Relaxed surfaces of ScRh2Sb (Fm-3m)

Miller indices refer to the conventional cell with roughly a = 6.4 Å. A slab's termination, or an adsorbate's site, needn't be the most stable one. Unless it was free, the lattice is the bulk crystal's, which may come from another functional.

A (110) slab (8 Rh, 4 Sb and 4 Sc atoms), relaxed in RPBE:
16
Lattice="4.6042 0 0 0 6.5113 0 0 0 21.8063" pbc="T T F"
Sc 0 0 7.426
Sb 0 3.256 7.36
Rh 2.302 1.725 7.66
Rh 2.302 4.787 7.66
Sb 2.302 0 9.726
Rh 0 1.59 9.693
Rh 0 4.922 9.693
Sc 2.302 3.256 9.798
Sc 0 0 12.008
Rh 2.302 1.666 12.113
Sb 0 3.256 12.08
Rh 2.302 4.845 12.113
Rh 0 1.531 14.146
Rh 0 4.98 14.146
Sb 2.302 0 14.446
Sc 2.302 3.256 14.38

A (110) slab with O added as an adsorbate (1 O, 16 Rh, 8 Sb and 8 Sc atoms), relaxed in RPBE with the first 16 atoms held:
33
Lattice="4.6042 6.5113 0 -4.6042 6.5113 0 0 0 21.8063" pbc="T T F"
Sb 0 3.256 6.11
Sb 0 9.767 6.11
Sc 0 0 6.176
Sc 0 6.511 6.176
Rh -2.302 4.787 6.41
Rh 2.302 4.787 6.41
Rh -2.302 8.236 6.41
Rh 2.302 8.236 6.41
Rh 0 1.59 8.443
Rh 0 4.922 8.443
Rh 0 8.101 8.443
Rh 0 11.433 8.443
Sc -2.302 3.256 8.548
Sc 2.302 3.256 8.548
Sb -2.302 6.511 8.476
Sb 2.302 6.511 8.476
Sb 0 3.256 10.705
Sc -4.521 6.446 10.781
Sc -0.083 6.576 10.781
Rh 2.246 4.94 10.859
Rh 2.358 8.083 10.859
Sb 0 9.767 10.859
Rh -2.244 4.575 11.134
Rh -2.36 8.448 11.134
Rh 0.033 8.143 12.935
Rh -0.033 11.391 12.935
Rh -0.005 1.219 12.982
Rh 0.005 5.292 12.982
Sb -2.302 6.511 13.188
Sb 2.302 6.511 13.223
Sc -1.979 3.204 13.356
Sc 1.979 3.307 13.356
O 0 3.256 13.962

A (110) slab (16 Rh, 8 Sb and 8 Sc atoms), relaxed in RPBE with the first 16 atoms held:
32
Lattice="4.6042 6.5113 0 -4.6042 6.5113 0 0 0 21.8063" pbc="T T F"
Sb 0 3.256 6.11
Sb 0 9.767 6.11
Sc 0 0 6.176
Sc 0 6.511 6.176
Rh -2.302 4.787 6.41
Rh 2.302 4.787 6.41
Rh -2.302 8.236 6.41
Rh 2.302 8.236 6.41
Rh 0 1.59 8.443
Rh 0 4.922 8.443
Rh 0 8.101 8.443
Rh 0 11.433 8.443
Sc -2.302 3.256 8.548
Sc 2.302 3.256 8.548
Sb -2.302 6.511 8.476
Sb 2.302 6.511 8.476
Sb 0 3.256 10.833
Rh 2.302 4.888 10.85
Sc -4.586 6.511 10.759
Sc -0.018 6.512 10.759
Rh 2.302 8.135 10.85
Sb 0 9.767 10.833
Rh -2.303 4.793 10.881
Rh -2.301 8.23 10.881
Rh -0.002 1.526 12.896
Rh 0.002 4.985 12.896
Rh 0.003 8.038 12.898
Rh -0.003 11.496 12.898
Sc 2.302 3.264 13.133
Sc 2.302 9.758 13.133
Sb -2.302 6.511 13.186
Sb 2.302 6.511 13.206
